Relaxed structures from a DFT study of interstitial Cu at the intrinsic stacking fault on (111) in AlAs (F-43m)

They can include metastable forms and reference structures, such as a clean host or a free molecule. Learned potentials proposed many of the starting structures, and made any amorphous part.

A guest at one site (Al96As96Cu, charge +1), relaxed in r2SCAN:
193
Lattice="12.0466 -6.9551 0 0 13.9102 0 0 0 26.2534" pbc="T T T"
As 6.022 -3.478 2.443
As 10.038 -3.477 2.443
As 0 0 2.443
As 4.015 0 2.444
As 8.03 0 2.443
As 12.045 0 2.443
As 2.007 3.477 2.444
As 6.023 3.477 2.444
As 10.038 3.478 2.443
As 4.015 6.954 2.443
As 8.031 6.955 2.443
As 2.007 10.432 2.443
Al 8.03 -4.637 3.255
Al 2.007 -1.16 3.256
Al 6.023 -1.16 3.256
Al 10.037 -1.159 3.256
Al -0.001 2.318 3.256
Al 4.015 2.318 3.255
Al 8.031 2.318 3.256
Al 2.007 5.796 3.256
Al 6.023 5.796 3.256
Al 10.039 5.796 3.256
Al -0.001 9.273 3.255
Al 4.015 9.272 3.256
As 8.03 -4.637 5.717
As 12.044 -4.637 5.719
As 6.023 -1.161 5.719
As 10.035 -1.158 5.718
As 4.015 2.318 5.719
As 8.032 2.319 5.719
As 2.006 5.797 5.719
As 6.024 5.797 5.719
As 10.041 5.797 5.718
As -0.001 9.273 5.717
As 4.015 9.27 5.718
As 2.007 12.749 5.719
Al 10.036 -5.795 6.53
Al 8.031 -2.321 6.53
Al 12.043 -2.317 6.524
Al 2.006 1.158 6.524
Al 6.024 1.158 6.524
Al 10.04 1.16 6.53
Al 4.015 4.638 6.524
Al 8.033 4.638 6.524
Al 2.005 8.115 6.53
Al 6.025 8.115 6.53
Al -0.001 11.589 6.53
Al 4.015 11.588 6.524
As 10.035 -5.794 8.995
As 8.03 -2.323 8.995
As 12.035 -2.312 8.989
As 2.004 1.157 8.991
As 6.026 1.157 8.991
As 10.042 1.161 8.995
As 4.015 4.64 8.991
As 8.042 4.643 8.989
As 2.003 8.116 8.995
As 6.026 8.116 8.995
As 0 11.588 8.995
As 4.015 11.578 8.989
Al 6.024 -3.478 9.819
Al 10.037 -3.478 9.819
Al 4.015 -0.012 9.776
Al 8.037 -0.004 9.801
Al 1.997 3.484 9.776
Al 6.033 3.484 9.776
Al 10.039 3.477 9.819
Al 0 6.956 9.819
Al 4.015 6.963 9.801
Al 8.03 6.956 9.819
Al 12.04 6.951 9.801
Al 2.006 10.432 9.819
As 6.027 -3.471 12.292
As 10.042 -3.485 12.292
As 4.015 -0.06 12.265
As 8.075 -0.025 12.272
As 1.956 3.507 12.265
As 6.074 3.507 12.265
As 10.035 3.47 12.292
As 12.002 6.93 12.272
As 0.007 6.955 12.292
As 4.015 7.006 12.272
As 8.022 6.955 12.292
As 2.003 10.439 12.292
Cu 4.015 2.318 12.447
Al 8.036 -2.33 13.134
Al 10.052 1.159 13.134
Al 12.039 4.625 13.134
Al 2 8.125 13.134
Al 6.03 8.126 13.134
Al 10.025 8.114 13.134
Al 11.992 -2.288 13.178
Al 1.912 1.104 13.152
Al 6.117 1.104 13.152
Al 4.015 4.746 13.152
Al 8.084 4.667 13.178
Al 4.014 11.529 13.178
As 8.032 -2.319 15.595
As 12.042 -2.316 15.619
As 1.997 1.153 15.6
As 6.033 1.153 15.6
As 10.039 1.158 15.595
As 4.015 4.648 15.6
As 8.034 4.639 15.619
As 12.045 4.636 15.595
As 2.007 8.115 15.595
As 6.023 8.115 15.595
As 10.037 8.114 15.595
As 4.015 11.587 15.619
Al 6.031 -3.481 16.427
Al 10.031 -3.483 16.427
Al 4.015 0.001 16.417
Al 8.042 -0.006 16.43
Al 2.008 3.477 16.417
Al 6.022 3.477 16.417
Al 10.046 3.472 16.427
Al 12.035 6.949 16.43
Al 0.001 6.964 16.427
Al 4.015 6.968 16.43
Al 8.03 6.964 16.427
Al 1.999 10.429 16.427
As 6.024 -3.478 18.877
As 10.037 -3.478 18.877
As 4.015 0.001 18.869
As 8.032 -0.001 18.878
As 2.008 3.477 18.869
As 6.021 3.477 18.869
As 10.039 3.477 18.877
As -0.001 6.956 18.877
As 4.015 6.957 18.878
As 8.03 6.956 18.877
As 12.044 6.954 18.878
As 2.006 10.432 18.877
Al 8.031 -4.637 19.7
Al 2.007 -1.159 19.694
Al 6.023 -1.159 19.694
Al 10.04 -1.16 19.698
Al -0.001 2.319 19.694
Al 4.015 2.318 19.693
Al 8.031 2.319 19.694
Al 2.007 5.796 19.694
Al 6.023 5.796 19.694
Al 10.037 5.795 19.698
Al -0.001 9.273 19.7
Al 4.015 9.275 19.698
As 2.008 -1.159 22.147
As 6.022 -1.159 22.147
As 0 2.319 22.147
As 4.015 2.318 22.146
As 8.03 2.319 22.147
As 2.007 5.795 22.147
As 6.023 5.795 22.147
As 8.03 -4.637 22.152
As 10.038 -1.159 22.15
As 10.038 5.796 22.15
As -0.001 9.273 22.152
As 4.015 9.274 22.15
Al 10.039 -5.796 22.967
Al 4.015 -2.318 22.967
Al 8.03 -2.318 22.967
Al 2.008 1.159 22.966
Al 6.022 1.159 22.966
Al 10.037 1.159 22.967
Al 0 4.636 22.967
Al 4.015 4.636 22.966
Al 8.03 4.636 22.967
Al 2.007 8.113 22.967
Al 6.022 8.113 22.967
Al 0 11.592 22.967
As 10.039 -5.796 25.423
As 4.015 -2.318 25.423
As 8.03 -2.318 25.423
As 2.008 1.159 25.422
As 6.022 1.159 25.422
As 10.038 1.159 25.423
As 0 4.636 25.423
As 4.015 4.636 25.422
As 8.03 4.636 25.423
As 2.007 8.114 25.423
As 6.023 8.114 25.423
As 0 11.592 25.423
Al 6.022 -3.478 26.237
Al 10.038 -3.477 26.237
Al 0 0 26.238
Al 4.015 0 26.238
Al 8.03 0 26.238
Al 2.007 3.477 26.238
Al 6.023 3.477 26.238
Al 10.038 3.478 26.237
Al -0.001 6.955 26.237
Al 4.015 6.954 26.238
Al 8.031 6.955 26.237
Al 2.007 10.432 26.237

A guest at one site (Al96As96Cu, charge +1), relaxed in r2SCAN:
193
Lattice="12.0466 -6.9551 0 0 13.9102 0 0 0 26.2534" pbc="T T T"
As 6.018 -3.476 2.438
As 10.032 -3.475 2.438
As 4.01 -0.008 2.437
As 8.028 0.002 2.438
As 12.04 0.004 2.438
As 1.993 3.486 2.437
As 6.027 3.486 2.437
As 10.034 3.481 2.438
As 4.01 6.961 2.438
As 8.026 6.959 2.438
As 12.039 6.957 2.438
As 2.002 10.435 2.438
Al 4.01 2.322 3.179
Al 8.026 -4.634 3.254
Al 12.035 -4.638 3.251
Al 6.024 -1.159 3.251
Al 10.035 -1.157 3.253
Al 8.031 2.317 3.251
Al 12.041 2.321 3.254
Al 2.003 5.806 3.251
Al 6.017 5.806 3.251
Al 10.031 5.798 3.253
Al 4.01 9.279 3.253
Al 1.996 12.751 3.251
As 8.025 -4.634 5.717
As 12.032 -4.627 5.716
As 6.017 -1.168 5.716
As 10.032 -1.156 5.716
As 4.01 2.321 5.683
As 8.035 2.328 5.716
As 12.041 2.321 5.717
As 1.992 5.804 5.716
As 6.028 5.804 5.716
As 10.034 5.799 5.716
As 4.01 9.275 5.716
As 2.003 12.743 5.716
Al 8.031 -2.318 6.535
Al 12.036 -2.312 6.537
Al 1.97 1.143 6.513
Al 6.05 1.144 6.513
Al 10.038 1.159 6.535
Al 8.031 4.643 6.537
Al 12.036 4.637 6.535
Al 4.01 4.677 6.513
Al 2.003 8.123 6.535
Al 6.017 8.123 6.535
Al 10.029 8.114 6.535
Al 4.01 11.589 6.537
Cu 4.011 2.32 8.171
As 10.026 -5.788 8.995
As 8.024 -2.323 8.995
As 12.032 -2.31 8.995
As 1.975 1.146 9.011
As 6.045 1.147 9.011
As 10.039 1.167 8.995
As 8.034 4.645 8.995
As 12.042 4.632 8.995
As 4.01 4.671 9.011
As 1.994 8.12 8.995
As 6.024 8.12 8.995
As 4.01 11.584 8.995
Al 6.018 -3.475 9.839
Al 10.033 -3.475 9.839
Al 12.041 0.003 9.839
Al 10.034 3.48 9.839
Al 8.024 6.959 9.839
Al 2.001 10.436 9.839
Al 4.01 -0.033 9.857
Al 8.083 -0.03 9.856
Al 1.971 3.499 9.857
Al 6.049 3.499 9.857
Al 11.983 6.926 9.856
Al 4.009 7.024 9.856
As 6.018 -3.474 12.298
As 10.034 -3.475 12.298
As 4.01 0.004 12.307
As 8.026 0.002 12.305
As 12.041 0.002 12.298
As 2.003 3.48 12.307
As 6.017 3.48 12.307
As 10.033 3.48 12.298
As 4.01 6.959 12.305
As 8.025 6.958 12.298
As 12.04 6.957 12.305
As 2.002 10.436 12.298
Al 10.029 -5.791 13.131
Al 8.025 -2.32 13.131
Al 12.037 -2.313 13.131
Al 2.001 1.161 13.132
Al 6.019 1.161 13.132
Al 10.037 1.164 13.131
Al 4.01 4.641 13.132
Al 8.03 4.642 13.131
Al 12.041 4.635 13.131
Al 1.998 8.12 13.131
Al 6.022 8.12 13.131
Al 4.01 11.59 13.131
As 10.033 -5.793 15.59
As 4.01 -2.316 15.591
As 8.025 -2.316 15.59
As 12.041 -2.315 15.591
As 2.001 1.162 15.59
As 6.018 1.162 15.591
As 10.033 1.162 15.59
As 4.01 4.64 15.59
As 8.026 4.64 15.591
As 12.041 4.64 15.59
As 2.002 8.118 15.59
As 6.018 8.118 15.59
Al 6.018 -3.474 16.411
Al 10.033 -3.475 16.411
Al 4.01 0.002 16.41
Al 8.027 0.002 16.411
Al 12.041 0.003 16.41
Al 2.002 3.481 16.41
Al 6.018 3.481 16.41
Al 10.033 3.48 16.411
Al 4.01 6.959 16.41
Al 8.025 6.958 16.411
Al 12.04 6.958 16.41
Al 2.002 10.436 16.411
As 12.041 -6.952 18.865
As 6.018 -3.475 18.865
As 10.033 -3.475 18.865
As 4.01 0.003 18.864
As 8.025 0.003 18.865
As 12.041 0.003 18.865
As 2.002 3.48 18.864
As 6.018 3.48 18.864
As 10.033 3.48 18.865
As 4.01 6.958 18.865
As 8.025 6.958 18.865
As 2.002 10.436 18.865
Al 8.026 -4.634 19.682
Al 12.041 -4.634 19.682
Al 2.002 -1.156 19.682
Al 6.018 -1.156 19.682
Al 10.033 -1.156 19.682
Al 4.01 2.321 19.682
Al 8.026 2.321 19.682
Al 12.041 2.321 19.682
Al 2.002 5.799 19.682
Al 6.018 5.799 19.682
Al 10.033 5.799 19.682
Al 4.01 9.277 19.682
As 8.025 -4.634 22.14
As 12.041 -4.634 22.14
As 2.002 -1.156 22.14
As 6.018 -1.156 22.14
As 10.033 -1.156 22.14
As 4.01 2.321 22.14
As 8.026 2.321 22.14
As 12.041 2.321 22.14
As 2.002 5.799 22.14
As 6.018 5.799 22.14
As 10.033 5.799 22.14
As 4.01 9.276 22.14
Al 10.033 -5.793 22.955
Al 4.01 -2.316 22.954
Al 8.026 -2.316 22.955
Al 12.041 -2.315 22.954
Al 2.002 1.162 22.954
Al 6.018 1.162 22.954
Al 10.033 1.162 22.955
Al 4.01 4.64 22.954
Al 8.026 4.64 22.954
Al 12.041 4.64 22.955
Al 2.002 8.117 22.955
Al 6.018 8.117 22.955
As 10.033 -5.793 25.415
As 8.026 -2.316 25.415
As 12.039 -2.314 25.415
As 2.001 1.162 25.415
As 6.018 1.162 25.415
As 10.033 1.162 25.415
As 4.01 4.641 25.415
As 8.027 4.641 25.415
As 12.041 4.639 25.415
As 2.002 8.117 25.415
As 6.018 8.118 25.415
As 4.01 11.593 25.415
Al 6.018 -3.475 26.229
Al 10.033 -3.475 26.229
Al 4.01 0.001 26.222
Al 8.027 0.002 26.228
Al 12.041 0.004 26.229
Al 2.001 3.482 26.222
Al 6.019 3.481 26.222
Al 10.034 3.48 26.229
Al 4.01 6.96 26.228
Al 8.025 6.959 26.229
Al 12.04 6.957 26.228
Al 2.001 10.436 26.229

A guest at one site (Al96As96Cu, charge +1), relaxed in r2SCAN:
193
Lattice="12.0466 -6.9551 0 0 13.9102 0 0 0 26.2534" pbc="T T T"
As 6.022 -3.478 2.449
As 10.038 -3.478 2.449
As 0 0 2.447
As 4.015 0.001 2.448
As 8.029 0 2.447
As 2.007 3.477 2.448
As 6.022 3.477 2.448
As 10.038 3.478 2.449
As -0.001 6.955 2.449
As 4.015 6.954 2.447
As 8.03 6.955 2.449
As 2.007 10.433 2.449
Al 8.03 -4.637 3.263
Al 2.007 -1.159 3.263
Al 6.022 -1.159 3.263
Al 10.037 -1.159 3.263
Al 0 2.319 3.263
Al 4.015 2.318 3.264
Al 8.03 2.319 3.263
Al 2.007 5.795 3.263
Al 6.022 5.795 3.263
Al 10.039 5.796 3.263
Al -0.001 9.273 3.263
Al 4.015 9.273 3.263
As 8.03 -4.637 5.722
As 2.007 -1.159 5.723
As 6.022 -1.159 5.723
As 10.038 -1.159 5.722
As -0.001 2.319 5.723
As 4.015 2.318 5.724
As 8.03 2.319 5.723
As 2.007 5.796 5.723
As 6.023 5.796 5.723
As 10.038 5.796 5.722
As -0.001 9.273 5.722
As 4.015 9.273 5.722
Al 10.038 -5.796 6.533
Al 4.015 -2.319 6.535
Al 8.03 -2.319 6.533
Al 12.045 -2.318 6.535
Al 2.007 1.159 6.534
Al 6.023 1.159 6.534
Al 10.038 1.159 6.533
Al 4.015 4.637 6.534
Al 8.031 4.637 6.535
Al 2.007 8.114 6.534
Al 6.023 8.114 6.534
Al -0.001 11.591 6.533
As 10.037 -5.795 8.995
As 8.03 -2.32 8.995
As 12.044 -2.317 8.998
As 2.006 1.159 8.997
As 6.023 1.159 8.997
As 10.039 1.16 8.995
As 4.015 4.638 8.997
As 8.032 4.638 8.998
As 2.006 8.115 8.995
As 6.024 8.115 8.995
As -0.001 11.59 8.995
As 4.015 11.589 8.998
Al 6.024 -3.479 9.815
Al 10.036 -3.479 9.815
Al 4.015 -0.002 9.809
Al 8.033 -0.002 9.808
Al 2.005 3.478 9.809
Al 6.024 3.478 9.809
Al 10.04 3.477 9.815
Al -0.001 6.957 9.815
Al 4.015 6.959 9.808
Al 8.03 6.957 9.815
Al 12.043 6.953 9.808
Al 2.005 10.432 9.815
As 6.026 -3.48 12.287
As 10.034 -3.48 12.287
As 4.015 -0.004 12.284
As 8.042 -0.007 12.281
As 2.004 3.479 12.284
As 6.026 3.479 12.284
As 10.042 3.475 12.287
As 12.034 6.948 12.281
As -0.001 6.959 12.287
As 4.015 6.969 12.281
As 8.03 6.96 12.287
As 2.003 10.431 12.287
Al 10.037 -5.795 13.111
Al 8.03 -2.32 13.111
Al 12.039 -2.315 13.092
Al 1.995 1.152 13.068
Al 6.034 1.152 13.068
Al 10.039 1.16 13.111
Al 4.015 4.65 13.068
Al 8.037 4.641 13.092
Al 2.006 8.115 13.111
Al 6.023 8.115 13.111
Al -0.001 11.591 13.111
Al 4.014 11.584 13.092
As 10.042 -5.789 15.584
As 8.022 -2.319 15.584
As 12.003 -2.294 15.562
As 1.955 1.129 15.558
As 6.074 1.129 15.558
As 10.034 1.166 15.584
As 4.015 4.697 15.558
As 8.073 4.662 15.562
As 2.003 8.107 15.584
As 6.027 8.108 15.584
As 4.015 11.542 15.562
As 0.007 11.591 15.584
Cu 4.015 2.318 15.709
Al 10.025 -3.478 16.419
Al 4.015 -0.108 16.436
Al 12.04 0.011 16.419
Al 1.914 3.531 16.436
Al 6.116 3.531 16.436
Al 10.051 3.477 16.419
Al 8.037 6.966 16.419
Al 2.001 10.422 16.419
Al 6.029 10.422 16.419
Al 8.085 -0.031 16.465
Al 11.992 6.924 16.465
Al 4.015 7.018 16.465
As 10.034 -3.475 18.872
As 0.001 0.001 18.9
As 4.015 -0.011 18.877
As 8.028 0.001 18.9
As 12.041 0.002 18.872
As 1.997 3.483 18.877
As 6.032 3.483 18.877
As 10.042 3.48 18.872
As 4.015 6.953 18.9
As 8.035 6.957 18.872
As 2.007 10.428 18.872
As 6.022 10.428 18.872
Al 8.03 -4.637 19.7
Al 12.035 -4.63 19.707
Al 6.022 -1.172 19.707
Al 10.043 -1.162 19.707
Al 4.015 2.318 19.68
Al 8.041 2.325 19.707
Al 1.996 5.802 19.707
Al 6.034 5.802 19.707
Al 10.033 5.793 19.706
Al -0.001 9.273 19.7
Al 4.015 9.279 19.707
Al 2.008 12.738 19.707
As 4.015 2.318 22.135
As 8.03 -4.637 22.152
As 12.045 -4.635 22.156
As 6.022 -1.161 22.156
As 10.039 -1.16 22.157
As 8.031 2.32 22.156
As 2.005 5.796 22.156
As 6.024 5.796 22.156
As 10.037 5.796 22.156
As -0.001 9.273 22.152
As 4.015 9.274 22.157
As 2.008 12.749 22.156
Al 10.037 -5.796 22.975
Al 8.031 -2.32 22.975
Al 12.045 -2.318 22.978
Al 2.008 1.16 22.969
Al 6.021 1.16 22.969
Al 10.039 1.159 22.975
Al 4.015 4.635 22.969
Al 8.031 4.637 22.978
Al 12.045 4.635 22.975
Al 2.006 8.115 22.975
Al 6.023 8.115 22.975
Al 4.015 11.591 22.978
As 10.038 -5.796 25.428
As 4.015 -2.318 25.431
As 8.03 -2.319 25.428
As 2.008 1.16 25.423
As 6.021 1.16 25.423
As 10.038 1.159 25.428
As -0.001 4.637 25.431
As 4.015 4.635 25.423
As 8.03 4.637 25.431
As 2.007 8.114 25.428
As 6.023 8.114 25.428
As -0.001 11.592 25.428
Al 6.023 -3.478 26.246
Al 10.038 -3.478 26.246
Al 0 0.001 26.244
Al 4.015 0.001 26.245
Al 8.029 0.001 26.244
Al 2.008 3.477 26.245
Al 6.022 3.477 26.245
Al 10.038 3.478 26.246
Al -0.001 6.955 26.246
Al 4.015 6.954 26.244
Al 8.03 6.955 26.246
Al 2.007 10.432 26.246

A guest at one site (Al96As96Cu, charge +1), relaxed in r2SCAN:
193
Lattice="12.0466 -6.9551 0 0 13.9102 0 0 0 26.2534" pbc="T T T"
As 10.039 -3.484 2.447
As 4.016 -0.006 2.446
As 8.031 -0.006 2.447
As 2.008 3.471 2.446
As 6.023 3.471 2.447
As 10.039 3.471 2.447
As 0 6.949 2.447
As 4.016 6.949 2.447
As 8.031 6.949 2.447
As 2.008 10.427 2.447
As 6.023 10.426 2.447
As 0 13.904 2.446
Al 6.024 -1.165 3.264
Al 10.039 -1.165 3.264
Al 0 2.312 3.264
Al 4.016 2.312 3.264
Al 8.031 2.312 3.264
Al 2.008 5.79 3.264
Al 6.024 5.79 3.264
Al 10.039 5.79 3.264
Al 0 9.267 3.264
Al 4.016 9.267 3.264
Al 8.031 9.267 3.264
Al 2.008 12.745 3.264
As 6.024 -1.165 5.722
As 10.039 -1.165 5.722
As 0 2.312 5.723
As 4.016 2.312 5.723
As 8.031 2.312 5.722
As 2.008 5.79 5.722
As 6.024 5.79 5.722
As 10.039 5.79 5.722
As 0 9.267 5.722
As 4.016 9.267 5.722
As 8.031 9.267 5.722
As 2.008 12.745 5.723
Al 8.031 -2.324 6.536
Al 2.008 1.153 6.536
Al 6.024 1.153 6.536
Al 10.039 1.153 6.537
Al 0 4.631 6.536
Al 4.016 4.631 6.536
Al 8.031 4.631 6.536
Al 2.008 8.108 6.536
Al 6.024 8.108 6.537
Al 10.039 8.108 6.536
Al 0 11.586 6.536
Al 4.016 11.586 6.536
As 8.031 -2.324 8.997
As 2.008 1.153 8.999
As 6.025 1.153 8.997
As 10.039 1.153 8.997
As -0.001 4.631 8.997
As 4.017 4.631 8.997
As 8.032 4.631 8.997
As 2.008 8.108 8.997
As 6.023 8.108 8.997
As 10.038 8.108 8.997
As 0 11.585 8.997
As 4.016 11.584 8.997
Al 10.038 -3.483 9.815
Al 4.018 -0.007 9.812
Al 8.032 -0.006 9.817
Al 2.008 3.474 9.812
Al 6.024 3.472 9.815
Al 10.038 3.471 9.817
Al 0 6.95 9.817
Al 4.016 6.95 9.816
Al 8.03 6.949 9.817
Al 12.045 6.948 9.812
Al 2.008 10.426 9.815
Al 6.024 10.426 9.817
As 10.036 -3.483 12.285
As 4.025 -0.012 12.288
As 8.032 -0.006 12.287
As 2.008 3.482 12.288
As 6.026 3.473 12.285
As 10.038 3.47 12.287
As 0 6.95 12.287
As 4.016 6.95 12.287
As 8.03 6.949 12.287
As 12.037 6.943 12.288
As 2.008 10.423 12.285
As 6.024 10.425 12.287
Al 2.008 1.152 13.035
Al 8.029 -2.324 13.107
Al 12.039 -2.322 13.105
Al 6.03 1.158 13.105
Al 10.039 1.153 13.108
Al 4.023 4.633 13.105
Al 8.033 4.631 13.107
Al 2.008 8.106 13.107
Al 6.023 8.108 13.108
Al 10.032 8.113 13.106
Al 0.001 11.577 13.105
Al 4.014 11.577 13.105
As 8.03 -2.324 15.578
As 12.035 -2.32 15.577
As 2.008 1.153 15.55
As 6.033 1.16 15.577
As 10.039 1.153 15.579
As 4.027 4.635 15.577
As 8.032 4.631 15.578
As 2.008 8.107 15.578
As 6.023 8.108 15.579
As 10.029 8.115 15.578
As 0.002 11.574 15.577
As 4.014 11.574 15.577
Al 10.034 -3.481 16.399
Al 4.048 -0.025 16.374
Al 8.036 -0.009 16.396
Al 2.008 3.508 16.373
Al 6.029 3.474 16.399
Al 10.034 3.469 16.396
Al 8.026 6.946 16.396
Al 12.014 6.93 16.374
Al 0 6.954 16.396
Al 4.015 6.954 16.396
Al 2.008 10.42 16.398
Al 6.028 10.424 16.396
Cu 2.006 1.15 18.051
As 10.03 -3.479 18.857
As 4.045 -0.024 18.871
As 8.037 -0.001 18.857
As 12.039 -0.004 18.857
As 2.008 3.504 18.871
As 6.032 3.476 18.857
As 10.04 3.463 18.857
As 12.017 6.931 18.872
As 4.023 6.951 18.857
As 8.024 6.954 18.857
As 2.008 10.415 18.856
As 6.022 10.418 18.857
Al 12.015 -4.626 19.711
Al 6.082 -1.199 19.712
Al 10.039 -1.165 19.694
Al 4.047 2.33 19.711
Al 8.031 2.311 19.694
Al 6.023 5.79 19.694
Al 9.979 5.755 19.712
Al 2.008 5.856 19.712
Al -0.001 9.267 19.693
Al 4.016 9.267 19.693
Al 8.031 9.266 19.694
Al 2.008 12.708 19.711
As 10.037 -1.164 22.146
As 8.033 2.313 22.146
As 6.025 5.791 22.146
As 0 9.265 22.146
As 4.015 9.265 22.146
As 8.029 9.268 22.146
As 6.021 -1.164 22.154
As 0.001 2.311 22.154
As 4.014 2.311 22.154
As 2.008 5.787 22.154
As 10.04 5.791 22.154
As 2.008 12.746 22.155
Al 8.034 -2.326 22.973
Al 12.041 -2.322 22.973
Al 2.008 1.153 22.976
Al 6.029 1.156 22.973
Al 10.039 1.153 22.971
Al 4.021 4.633 22.973
Al 8.028 4.629 22.973
Al 2.008 8.111 22.973
Al 6.023 8.108 22.971
Al 10.033 8.111 22.973
Al 0 11.579 22.973
Al 4.015 11.579 22.973
As 8.031 -2.324 25.425
As 2.008 1.153 25.426
As 6.024 1.153 25.425
As 10.039 1.153 25.424
As 0 4.631 25.424
As 4.016 4.631 25.425
As 8.031 4.631 25.425
As 2.008 8.108 25.425
As 6.023 8.108 25.424
As 10.039 8.108 25.425
As 0 11.585 25.425
As 4.016 11.585 25.425
Al 10.039 -3.484 26.245
Al 4.016 -0.007 26.245
Al 8.032 -0.006 26.245
Al 2.008 3.472 26.245
Al 6.024 3.472 26.245
Al 10.039 3.471 26.245
Al -0.001 6.949 26.245
Al 4.016 6.949 26.245
Al 8.031 6.949 26.245
Al 2.008 10.426 26.245
Al 6.023 10.426 26.245
Al -0.001 13.904 26.245
